Relaxed structures from a DFT study of C on O's site next to S on O's site in SiO2 (P3221)

They can include metastable forms, forms that only their symmetry keeps from distorting, and reference structures, such as a clean host or a free molecule. Many lattices were held, and may come from another functional. Learned potentials proposed many of the starting structures, and made any amorphous part.

A supercell with the defect (1 C, 46 O, 1 S and 24 Si atoms), relaxed in r2SCAN:
72
Lattice="0 -8.5203 -5.416 0 8.5203 -5.416 9.8384 0 -5.416" pbc="T T T"
Si 8.964 1.826 -14.159
O 7.961 0.641 -13.805
O 6.207 -1.194 -13.216
O 9.136 2.85 -12.937
Si 9.439 -4.219 -12.633
Si 7.063 0.017 -12.602
O 8.587 -2.882 -12.201
O 6.043 1.129 -12.036
O 8.788 5.237 -11.877
O 5.738 3.697 -11.49
O 3.149 -0.674 -11.408
O 8.077 -0.464 -11.437
C 9.703 -5.219 -11.18
Si 8.638 -1.893 -10.922
Si 6.121 2.256 -10.872
Si 3.711 -2.032 -10.759
Si 8.7 6.417 -10.772
O 7.633 2.282 -10.349
O 2.582 2.499 -10.255
S 8.198 -5.337 -10.231
O 5.18 -1.731 -10.16
O 7.677 -2.416 -9.738
O 5.103 1.877 -9.683
O 7.587 6.04 -9.677
O 2.771 -2.56 -9.553
O 0.445 1.265 -9.467
Si 3.61 2.053 -9.092
Si 8.657 2.105 -9.12
Si 6.247 -2.206 -9.047
Si 6.145 6.263 -9.016
Si 1.323 -2.357 -8.86
O 5.778 -3.608 -8.402
O 3.201 0.648 -8.406
O 5.565 4.878 -8.435
O 8.293 0.764 -8.289
O 8.507 3.464 -8.269
O 0.905 -3.706 -8.067
O 3.89 -5.366 -7.868
O 6.397 -1.086 -7.897
O 3.627 3.184 -7.93
O 1.361 -1.136 -7.798
Si 4.632 4.255 -7.277
Si 4.817 -4.206 -7.247
Si 2.296 0.038 -7.216
Si 7.386 -0.014 -7.212
Si 0.035 4.233 -7.097
O 1.365 -7.43 -6.637
O 3.887 -3.039 -6.649
O 6.413 1.046 -6.479
O 1.383 1.189 -6.546
O 3.777 5.384 -6.52
O 5.592 3.544 -6.188
O 8.335 -0.722 -6.113
O 3.248 -0.561 -6.054
O 1.111 3.779 -5.979
Si 3.746 -1.968 -5.45
Si 6.263 2.276 -5.478
Si 1.088 -6.459 -5.365
Si 1.423 2.307 -5.373
O 0.273 -1.754 -4.858
O 5.167 -1.692 -4.75
O 2.906 2.371 -4.753
O 0.279 6.563 -4.613
O 2.711 -2.562 -4.361
O 0.328 1.919 -4.254
O 5.411 1.846 -4.171
Si 1.273 -2.268 -3.692
Si 3.903 1.977 -3.551
O 0.737 -3.607 -2.96
O 3.413 0.598 -2.874
O 1.434 -1.123 -2.567
Si 2.348 -0.026 -1.818

A supercell with the defect (1 C, 46 O, 1 S and 24 Si atoms), relaxed in HSE06:
72
Lattice="0 -8.5203 -5.416 0 8.5203 -5.416 9.8384 0 -5.416" pbc="T T T"
Si 8.963 1.831 -14.163
O 7.952 0.659 -13.803
O 6.219 -1.189 -13.22
O 9.15 2.854 -12.948
Si 9.443 -4.222 -12.63
Si 7.067 0.02 -12.605
O 8.597 -2.885 -12.202
O 6.048 1.12 -12.028
O 8.797 5.217 -11.861
O 8.084 -0.467 -11.45
O 5.746 3.685 -11.5
O 3.142 -0.699 -11.421
C 9.681 -5.238 -11.186
Si 8.63 -1.895 -10.929
Si 6.114 2.25 -10.872
Si 3.705 -2.042 -10.752
Si 8.699 6.405 -10.771
O 7.616 2.275 -10.332
S 8.193 -5.337 -10.23
O 2.558 2.511 -10.242
O 5.157 -1.719 -10.134
O 7.653 -2.42 -9.765
O 5.08 1.879 -9.7
O 7.562 6.049 -9.701
O 2.754 -2.568 -9.56
O 0.432 1.259 -9.474
Si 3.598 2.063 -9.095
Si 8.655 2.112 -9.12
Si 6.242 -2.195 -9.046
Si 6.136 6.272 -9.016
Si 1.319 -2.362 -8.851
O 5.788 -3.593 -8.389
O 3.195 0.663 -8.403
O 5.569 4.889 -8.428
O 8.304 0.781 -8.274
O 8.522 3.477 -8.284
O 0.916 -3.704 -8.045
O 3.9 -5.35 -7.881
O 6.421 -1.075 -7.906
O 3.635 3.194 -7.939
O 1.369 -1.135 -7.803
Si 4.646 4.249 -7.278
Si 4.827 -4.204 -7.246
Si 2.299 0.037 -7.22
Si 7.41 -0.018 -7.208
Si 0.045 4.231 -7.096
O 1.378 -7.43 -6.628
O 3.9 -3.046 -6.637
O 1.386 1.177 -6.539
O 3.802 5.364 -6.496
O 6.444 1.021 -6.446
O 5.614 3.517 -6.217
O 8.365 -0.742 -6.132
O 3.254 -0.569 -6.07
O 1.125 3.766 -5.991
Si 3.737 -1.97 -5.451
Si 6.271 2.266 -5.476
Si 1.077 -6.461 -5.364
Si 1.421 2.298 -5.375
O 0.251 -1.753 -4.847
O 5.14 -1.684 -4.728
O 2.894 2.36 -4.742
O 0.26 6.545 -4.588
O 2.686 -2.563 -4.382
O 0.316 1.921 -4.269
O 5.404 1.855 -4.179
Si 1.264 -2.257 -3.695
Si 3.904 1.984 -3.55
O 0.735 -3.585 -2.948
O 3.427 0.614 -2.855
O 1.443 -1.101 -2.59
Si 2.354 -0.022 -1.819

A supercell with the defect (1 C, 46 O, 1 S and 24 Si atoms), relaxed in PBEsol:
72
Lattice="0 -8.5203 -5.416 0 8.5203 -5.416 9.8384 0 -5.416" pbc="T T T"
Si 8.963 1.823 -14.157
O 7.954 0.624 -13.824
O 6.189 -1.208 -13.2
O 9.115 2.838 -12.912
Si 9.433 -4.221 -12.632
Si 7.054 0.016 -12.603
O 8.575 -2.873 -12.213
O 6.023 1.137 -12.051
O 8.769 5.257 -11.901
O 5.733 3.717 -11.476
O 3.144 -0.647 -11.382
O 8.076 -0.448 -11.425
C 9.694 -5.208 -11.164
Si 8.646 -1.888 -10.922
Si 6.121 2.263 -10.874
Si 3.717 -2.022 -10.758
Si 8.706 6.428 -10.772
O 7.649 2.287 -10.373
O 2.592 2.513 -10.261
S 8.211 -5.301 -10.212
O 5.202 -1.718 -10.178
O 7.703 -2.422 -9.715
O 5.118 1.868 -9.667
O 7.613 6.027 -9.653
O 2.795 -2.57 -9.536
O 0.455 1.255 -9.462
Si 3.612 2.046 -9.087
Si 8.657 2.096 -9.123
Si 6.252 -2.212 -9.046
Si 6.151 6.254 -9.015
Si 1.329 -2.365 -8.862
O 5.563 4.855 -8.453
O 5.777 -3.633 -8.423
O 3.203 0.623 -8.421
O 8.294 0.733 -8.313
O 8.483 3.453 -8.258
O 0.905 -3.727 -8.081
O 3.868 -5.38 -7.853
O 6.377 -1.102 -7.871
O 3.618 3.165 -7.902
O 1.344 -1.15 -7.781
Si 4.806 -4.207 -7.252
Si 4.629 4.258 -7.271
Si 2.288 0.036 -7.215
Si 7.375 -0.011 -7.211
Si 0.024 4.235 -7.098
O 1.351 -7.41 -6.659
O 3.869 -3.025 -6.673
O 1.364 1.2 -6.563
O 6.4 1.078 -6.509
O 3.758 5.407 -6.543
O 5.597 3.584 -6.153
O 8.327 -0.692 -6.087
O 3.244 -0.542 -6.034
O 1.108 3.802 -5.967
Si 3.752 -1.963 -5.451
Si 6.275 2.292 -5.468
Si 1.089 -6.45 -5.364
Si 1.423 2.314 -5.376
O 0.297 -1.743 -4.875
O 5.193 -1.687 -4.772
O 2.922 2.379 -4.773
O 0.305 6.571 -4.637
O 2.733 -2.577 -4.345
O 5.425 1.834 -4.157
O 0.343 1.913 -4.237
Si 1.279 -2.278 -3.692
Si 3.904 1.968 -3.553
O 0.729 -3.634 -2.986
O 3.41 0.572 -2.893
O 1.418 -1.144 -2.542
Si 2.34 -0.027 -1.816

A supercell with the defect (1 C, 46 O, 1 S and 24 Si atoms), relaxed in RPBE:
72
Lattice="0 -8.5203 -5.416 0 8.5203 -5.416 9.8384 0 -5.416" pbc="T T T"
Si 8.962 1.814 -14.166
O 7.963 0.597 -13.841
O 6.182 -1.218 -13.188
O 9.082 2.838 -12.917
Si 9.436 -4.22 -12.63
Si 7.061 0.01 -12.603
O 8.574 -2.866 -12.211
O 6.029 1.141 -12.057
O 8.745 5.285 -11.931
O 5.74 3.729 -11.467
O 3.151 -0.615 -11.37
O 8.089 -0.436 -11.417
C 9.719 -5.182 -11.15
Si 8.658 -1.882 -10.912
Si 6.136 2.267 -10.872
Si 3.722 -2.008 -10.767
Si 8.702 6.444 -10.778
O 7.673 2.305 -10.384
O 2.619 2.523 -10.27
S 8.207 -5.316 -10.223
O 5.22 -1.717 -10.198
O 7.723 -2.413 -9.688
O 5.147 1.856 -9.651
O 7.632 6.013 -9.64
O 2.808 -2.571 -9.538
O 0.469 1.254 -9.461
Si 3.63 2.039 -9.084
Si 8.659 2.081 -9.114
Si 6.25 -2.222 -9.044
Si 6.159 6.249 -9.016
Si 1.332 -2.363 -8.873
O 5.563 4.841 -8.469
O 5.767 -3.654 -8.438
O 3.215 0.607 -8.423
O 8.276 0.701 -8.331
O 8.469 3.429 -8.23
O 0.907 -3.739 -8.101
O 6.34 -1.12 -7.851
O 3.616 3.154 -7.887
O 3.853 -5.398 -7.834
O 1.336 -1.154 -7.777
Si 4.622 4.268 -7.273
Si 4.799 -4.215 -7.249
Si 2.289 0.034 -7.212
Si 7.341 -0.011 -7.213
Si 0.001 4.236 -7.101
O 1.343 -7.391 -6.675
O 3.854 -3.029 -6.671
O 6.35 1.102 -6.553
O 1.356 1.2 -6.562
O 3.739 5.432 -6.572
O 8.295 -0.66 -6.061
O 5.59 3.624 -6.129
O 3.249 -0.533 -6.022
O 1.069 3.807 -5.946
Si 6.26 2.301 -5.482
Si 1.104 -6.437 -5.363
Si 3.761 -1.961 -5.446
Si 1.416 2.315 -5.367
O 0.319 -1.734 -4.877
O 5.216 -1.677 -4.786
O 2.927 2.405 -4.783
O 0.318 6.587 -4.663
O 2.755 -2.578 -4.319
O 5.427 1.823 -4.16
O 0.359 1.888 -4.207
Si 1.287 -2.285 -3.68
Si 3.898 1.963 -3.558
O 0.74 -3.656 -2.989
O 3.397 0.552 -2.922
O 1.396 -1.156 -2.512
Si 2.332 -0.023 -1.817
